Relaxed structures from a DFT study of the reaction SiMe3(NMe2) → SiMe3* + NMe2* (dissociative adsorption) on bare rutile SnO2(110)

They can include metastable forms and reference structures, such as a clean host or a free molecule. Learned potentials proposed many of the starting structures, and made any amorphous part.

A slab (C5H15NO96SiSn48), relaxed in r2SCAN+rVV10 with the first 72 atoms held:
166
Lattice="11.7086 0 0 4.0184 10.9974 0 0 0 30" pbc="T T F"
O 7.163 0.916 6
O 9.784 2.749 6
O 12.405 4.582 6
O 3.318 6.415 6
O 5.939 8.248 6
O 8.56 10.081 6
Sn 5.852 0 7.164
Sn 8.473 1.833 7.164
Sn 11.095 3.666 7.164
Sn 13.716 5.498 7.164
Sn 4.628 7.331 7.164
Sn 7.25 9.164 7.164
O 9.682 0.104 7.285
O 4.644 1.728 7.286
O 12.303 1.937 7.285
O 7.265 3.561 7.286
O 3.216 3.77 7.285
O 9.886 5.394 7.286
O 5.837 5.603 7.285
O 12.507 7.226 7.286
O 8.458 7.436 7.285
O 3.42 9.059 7.286
O 11.079 9.269 7.285
O 6.041 10.892 7.286
Sn 11.706 0 7.57
Sn 2.619 1.833 7.57
Sn 5.24 3.666 7.57
Sn 7.861 5.498 7.57
Sn 10.482 7.331 7.57
Sn 13.104 9.164 7.57
O 7.163 0.916 8.616
O 9.784 2.749 8.616
O 12.405 4.582 8.616
O 3.318 6.415 8.616
O 5.939 8.248 8.616
O 8.56 10.08 8.616
O 11.706 0 9.556
O 2.619 1.833 9.556
O 5.24 3.666 9.556
O 7.861 5.499 9.556
O 10.482 7.332 9.556
O 13.103 9.165 9.556
Sn 7.163 0.916 10.634
Sn 9.784 2.749 10.634
Sn 12.405 4.582 10.634
Sn 3.317 6.415 10.634
Sn 5.939 8.248 10.634
Sn 8.56 10.081 10.634
O 9.226 0.756 10.745
O 5.099 1.077 10.744
O 11.847 2.589 10.745
O 7.72 2.91 10.744
O 2.76 4.421 10.745
O 10.341 4.743 10.744
O 5.381 6.254 10.745
O 12.962 6.576 10.744
O 8.002 8.087 10.745
O 3.875 8.409 10.744
O 10.623 9.92 10.745
O 6.496 10.242 10.744
Sn 1.308 0.916 10.898
Sn 3.929 2.749 10.898
Sn 6.551 4.582 10.898
Sn 9.172 6.415 10.898
Sn 11.793 8.248 10.898
Sn 14.414 10.081 10.898
O 11.706 0 12.166
O 2.619 1.833 12.166
O 5.24 3.666 12.166
O 7.861 5.498 12.166
O 10.482 7.331 12.166
O 13.104 9.164 12.166
O 7.17 0.895 12.722
O 9.803 2.761 12.729
O 12.405 4.582 12.747
O 3.3 6.401 12.73
O 5.956 8.233 12.722
O 8.572 10.063 12.728
Sn 8.479 1.831 13.967
Sn 11.112 3.67 14.032
Sn 13.706 5.484 14.033
Sn 4.628 7.326 13.968
Sn 7.253 9.16 13.992
Sn 9.873 10.992 13.992
O 4.688 1.666 14.139
O 7.302 3.498 14.126
O 3.466 9.003 14.126
O 6.084 10.83 14.139
O 9.649 0.16 14.162
Sn 2.626 1.822 14.243
O 12.271 1.986 14.184
Sn 5.244 3.656 14.244
O 3.181 3.817 14.183
O 9.927 5.346 14.186
Sn 7.858 5.486 14.228
O 5.795 5.653 14.161
O 12.538 7.171 14.186
Sn 10.487 7.325 14.25
O 8.429 7.486 14.2
Sn 13.117 9.163 14.228
O 11.042 9.313 14.2
Sn 4.024 10.99 14.245
O 7.162 0.921 15.334
O 9.75 2.763 15.323
O 3.317 6.451 15.323
O 5.935 8.25 15.336
O 8.556 10.085 15.344
O 12.395 4.597 15.415
O 2.668 1.763 16.271
O 5.283 3.613 16.275
O 7.843 5.451 16.255
O 10.494 7.314 16.348
O 13.156 9.164 16.255
O 4.051 10.939 16.276
Sn 7.166 0.908 17.315
Sn 9.768 2.749 17.293
Sn 3.323 6.43 17.293
Sn 5.945 8.242 17.316
Sn 8.56 10.081 17.325
O 11.777 2.594 17.486
O 2.78 4.49 17.485
Sn 12.433 4.543 17.465
O 9.191 0.8 17.594
O 10.362 4.692 17.648
O 5.352 6.303 17.595
Sn 9.128 6.359 17.62
O 13.004 6.539 17.649
O 7.996 8.118 17.602
Sn 11.861 8.269 17.619
O 10.598 9.936 17.595
Sn 1.311 0.912 17.688
O 5.149 1.005 17.681
Sn 3.932 2.744 17.687
O 7.754 2.848 17.664
Sn 6.525 4.561 17.731
O 3.921 8.356 17.666
Sn 14.442 10.098 17.731
O 6.547 10.171 17.681
O 11.706 0.049 18.914
O 2.545 1.939 18.878
O 5.194 3.682 18.913
O 7.852 5.517 18.879
O 13.085 9.182 18.88
O 10.476 7.339 18.981
N 12.579 4.334 19.705
H 10.677 3.588 20.066
H 2.248 5.843 20.071
H 8.178 9.177 20.1
H 9.667 10.168 20.111
H 11.999 2.415 20.224
H 2.873 4.189 20.214
C 11.702 3.456 20.421
C 2.007 4.835 20.42
Si 10.179 7.775 20.592
C 9.143 9.336 20.591
H 8.321 6.16 20.975
H 12.402 8.829 20.967
H 11.747 3.635 21.497
H 1.829 4.849 21.497
H 9.866 5.499 21.498
C 9.266 6.411 21.458
H 12.376 7.158 21.532
C 11.788 8.077 21.465
H 8.92 9.656 21.613
H 9.074 6.722 22.489
H 11.578 8.404 22.488

A slab (C5H15NO96SiSn48), relaxed in r2SCAN+rVV10 with the first 72 atoms held:
166
Lattice="11.7086 0 0 4.0184 10.9974 0 0 0 30" pbc="T T F"
O 7.163 0.916 6
O 9.784 2.749 6
O 12.405 4.582 6
O 3.318 6.415 6
O 5.939 8.248 6
O 8.56 10.081 6
Sn 5.852 0 7.164
Sn 8.474 1.832 7.164
Sn 11.095 3.666 7.164
Sn 13.716 5.498 7.164
Sn 4.628 7.331 7.164
Sn 7.25 9.164 7.164
O 9.682 0.104 7.285
O 4.644 1.728 7.286
O 12.303 1.937 7.285
O 7.265 3.561 7.286
O 3.216 3.77 7.285
O 9.886 5.394 7.286
O 5.837 5.603 7.285
O 12.507 7.226 7.286
O 8.458 7.436 7.285
O 3.42 9.059 7.286
O 11.079 9.269 7.285
O 6.041 10.892 7.286
Sn 11.706 0 7.57
Sn 2.619 1.833 7.57
Sn 5.24 3.666 7.57
Sn 7.861 5.498 7.57
Sn 10.482 7.331 7.57
Sn 13.104 9.164 7.57
O 7.163 0.916 8.616
O 9.784 2.749 8.616
O 12.405 4.582 8.616
O 3.318 6.415 8.616
O 5.939 8.248 8.616
O 8.56 10.08 8.616
O 11.706 0 9.556
O 2.619 1.833 9.556
O 5.24 3.666 9.556
O 7.861 5.499 9.556
O 10.482 7.332 9.556
O 13.103 9.165 9.556
Sn 7.163 0.916 10.634
Sn 9.784 2.749 10.634
Sn 12.405 4.582 10.634
Sn 3.318 6.415 10.634
Sn 5.939 8.248 10.634
Sn 8.56 10.081 10.634
O 9.226 0.756 10.745
O 5.099 1.077 10.744
O 11.848 2.589 10.745
O 7.72 2.91 10.744
O 2.76 4.422 10.745
O 10.341 4.743 10.744
O 5.381 6.254 10.745
O 12.962 6.576 10.744
O 8.002 8.087 10.745
O 3.875 8.409 10.744
O 10.624 9.92 10.745
O 6.496 10.242 10.744
Sn 1.308 0.916 10.898
Sn 3.93 2.749 10.898
Sn 6.551 4.582 10.898
Sn 9.172 6.415 10.898
Sn 11.793 8.248 10.898
Sn 14.414 10.081 10.898
O 11.706 0 12.166
O 2.619 1.833 12.166
O 5.24 3.666 12.166
O 7.861 5.498 12.166
O 10.482 7.331 12.166
O 13.104 9.164 12.166
O 7.168 0.899 12.713
O 9.812 2.774 12.727
O 3.284 6.397 12.727
O 5.953 8.238 12.713
O 8.569 10.068 12.722
O 12.402 4.587 12.756
Sn 8.484 1.838 13.954
Sn 4.62 7.323 13.953
Sn 7.251 9.163 13.988
Sn 9.872 10.995 13.988
O 9.648 0.162 14.131
O 4.687 1.667 14.127
O 7.301 3.501 14.113
Sn 11.119 3.677 14.067
Sn 13.696 5.479 14.067
O 5.794 5.655 14.131
O 3.463 9.005 14.113
O 6.083 10.83 14.126
Sn 2.623 1.827 14.249
O 12.271 1.984 14.167
Sn 5.242 3.66 14.244
O 3.182 3.816 14.167
O 9.922 5.35 14.181
Sn 7.854 5.49 14.224
O 12.535 7.178 14.18
Sn 10.485 7.327 14.249
O 8.427 7.491 14.173
Sn 13.114 9.168 14.224
O 11.038 9.317 14.173
Sn 4.021 10.993 14.244
O 7.166 0.921 15.316
O 9.746 2.744 15.313
O 3.335 6.449 15.312
O 5.932 8.247 15.316
O 8.556 10.087 15.336
O 12.401 4.588 15.451
O 7.813 5.481 16.236
O 13.137 9.204 16.237
O 2.666 1.765 16.265
O 5.283 3.62 16.263
O 10.475 7.342 16.323
O 4.044 10.941 16.263
Sn 7.163 0.913 17.295
Sn 9.769 2.746 17.29
Sn 3.325 6.428 17.289
Sn 5.942 8.246 17.294
Sn 8.556 10.085 17.32
O 11.758 2.577 17.465
O 2.803 4.502 17.466
O 10.317 4.69 17.522
O 13.02 6.58 17.522
O 9.177 0.799 17.592
O 5.151 1.009 17.645
O 7.75 2.848 17.623
Sn 12.422 4.559 17.581
O 5.357 6.316 17.591
Sn 9.129 6.36 17.599
O 7.987 8.123 17.564
Sn 11.859 8.269 17.6
O 3.923 8.359 17.622
O 10.595 9.947 17.567
O 6.542 10.169 17.645
Sn 1.299 0.924 17.693
Sn 3.925 2.761 17.693
Sn 6.528 4.566 17.715
Sn 14.437 10.096 17.715
O 0.009 0.005 18.895
O 2.583 1.885 18.866
O 5.232 3.656 18.896
O 7.849 5.528 18.857
O 10.454 7.374 18.927
O 13.083 9.182 18.857
N 12.375 4.624 19.659
H 2.317 5.892 19.95
H 10.629 3.491 19.952
H 8.103 9.106 20.015
H 9.562 10.153 20
H 12.126 2.586 20.294
C 11.651 3.573 20.347
H 2.668 4.18 20.303
C 1.897 4.959 20.348
Si 10.156 7.796 20.549
C 9.06 9.32 20.503
H 8.322 6.164 20.977
H 12.276 9.031 20.984
H 11.56 3.839 21.407
H 13.382 5.14 21.407
H 9.902 5.498 21.376
C 9.292 6.403 21.411
H 12.427 7.319 21.356
C 11.752 8.175 21.407
H 8.814 9.679 21.506
H 9.159 6.675 22.463
H 11.538 8.37 22.463

A slab (C5H15NO96SiSn48), relaxed in r2SCAN+rVV10 with the first 72 atoms held:
166
Lattice="11.7086 0 0 4.0184 10.9974 0 0 0 30" pbc="T T F"
O 7.163 0.916 6
O 9.784 2.749 6
O 12.405 4.582 6
O 3.318 6.415 6
O 5.939 8.248 6
O 8.56 10.081 6
Sn 5.852 0 7.164
Sn 8.474 1.832 7.164
Sn 11.095 3.666 7.164
Sn 13.716 5.498 7.164
Sn 4.628 7.331 7.164
Sn 7.25 9.164 7.164
O 9.682 0.104 7.285
O 4.644 1.728 7.286
O 12.303 1.937 7.285
O 7.265 3.561 7.286
O 3.216 3.77 7.285
O 9.886 5.394 7.286
O 5.837 5.603 7.285
O 12.507 7.226 7.286
O 8.458 7.436 7.285
O 3.42 9.059 7.286
O 11.079 9.269 7.285
O 6.041 10.892 7.286
Sn 11.706 0 7.57
Sn 2.619 1.833 7.57
Sn 5.24 3.666 7.57
Sn 7.861 5.498 7.57
Sn 10.482 7.331 7.57
Sn 13.104 9.164 7.57
O 7.163 0.916 8.616
O 9.784 2.749 8.616
O 12.405 4.582 8.616
O 3.318 6.415 8.616
O 5.939 8.248 8.616
O 8.56 10.08 8.616
O 11.706 0 9.556
O 2.619 1.833 9.556
O 5.24 3.666 9.556
O 7.861 5.499 9.556
O 10.482 7.332 9.556
O 13.103 9.165 9.556
Sn 7.163 0.916 10.634
Sn 9.784 2.749 10.634
Sn 12.405 4.582 10.634
Sn 3.318 6.415 10.634
Sn 5.939 8.248 10.634
Sn 8.56 10.081 10.634
O 9.226 0.756 10.745
O 5.099 1.077 10.744
O 11.848 2.589 10.745
O 7.72 2.91 10.744
O 2.76 4.422 10.745
O 10.341 4.743 10.744
O 5.381 6.254 10.745
O 12.962 6.576 10.744
O 8.002 8.087 10.745
O 3.875 8.409 10.744
O 10.624 9.92 10.745
O 6.496 10.242 10.744
Sn 1.308 0.916 10.898
Sn 3.93 2.749 10.898
Sn 6.551 4.582 10.898
Sn 9.172 6.415 10.898
Sn 11.793 8.248 10.898
Sn 14.414 10.081 10.898
O 11.706 0 12.166
O 2.619 1.833 12.166
O 5.24 3.666 12.166
O 7.861 5.498 12.166
O 10.482 7.331 12.166
O 13.104 9.164 12.166
O 7.171 0.894 12.722
O 9.804 2.76 12.729
O 12.405 4.581 12.746
O 3.301 6.4 12.729
O 5.957 8.233 12.722
O 8.573 10.063 12.728
Sn 8.479 1.83 13.967
Sn 11.112 3.669 14.032
Sn 13.707 5.483 14.032
Sn 4.628 7.325 13.967
Sn 7.254 9.159 13.991
Sn 9.874 10.991 13.992
O 4.688 1.665 14.138
O 7.303 3.497 14.126
O 3.466 9.002 14.126
O 6.085 10.829 14.138
O 9.65 0.159 14.162
Sn 2.627 1.822 14.243
O 12.271 1.985 14.184
Sn 5.245 3.656 14.244
O 3.181 3.816 14.184
O 9.928 5.345 14.186
Sn 7.858 5.485 14.228
O 5.796 5.652 14.162
O 12.538 7.171 14.185
Sn 10.488 7.324 14.25
O 8.43 7.485 14.2
Sn 13.117 9.162 14.228
O 11.042 9.312 14.2
Sn 4.024 10.989 14.244
O 7.163 0.919 15.335
O 9.751 2.762 15.323
O 3.317 6.45 15.323
O 5.936 8.249 15.335
O 8.557 10.084 15.344
O 12.396 4.595 15.414
O 2.669 1.762 16.271
O 5.283 3.612 16.275
O 7.845 5.449 16.255
O 10.496 7.313 16.348
O 13.156 9.163 16.255
O 4.052 10.938 16.275
Sn 7.167 0.906 17.316
Sn 9.769 2.747 17.293
Sn 3.324 6.428 17.293
Sn 5.947 8.24 17.315
Sn 8.561 10.079 17.324
O 11.778 2.592 17.486
O 2.781 4.488 17.487
Sn 12.434 4.541 17.464
O 9.192 0.798 17.595
O 5.353 6.301 17.594
Sn 9.13 6.357 17.619
O 7.998 8.115 17.597
Sn 11.862 8.267 17.619
O 10.599 9.935 17.6
Sn 1.313 0.91 17.687
O 5.149 1.003 17.681
Sn 3.934 2.743 17.688
O 7.755 2.846 17.664
Sn 6.526 4.559 17.731
O 10.364 4.689 17.65
O 13.005 6.536 17.65
O 3.923 8.354 17.664
Sn 14.444 10.096 17.73
O 6.548 10.168 17.681
O 11.708 0.047 18.914
O 2.546 1.937 18.878
O 5.195 3.68 18.914
O 7.853 5.518 18.88
O 13.09 9.178 18.879
O 10.48 7.336 18.981
N 12.582 4.326 19.705
H 10.688 3.556 20.064
H 2.248 5.84 20.06
H 8.126 9.099 20.111
H 9.583 10.137 20.105
H 12.025 2.401 20.221
H 2.869 4.187 20.233
C 11.715 3.438 20.42
C 2.002 4.839 20.422
Si 10.177 7.766 20.592
C 9.09 9.291 20.594
H 8.393 6.072 20.97
H 12.351 8.919 20.977
H 11.757 3.615 21.496
H 1.815 4.868 21.497
H 9.961 5.488 21.52
C 9.319 6.37 21.463
H 12.414 7.239 21.497
C 11.778 8.127 21.459
H 8.867 9.611 21.615
H 9.099 6.679 22.489
H 11.559 8.415 22.491
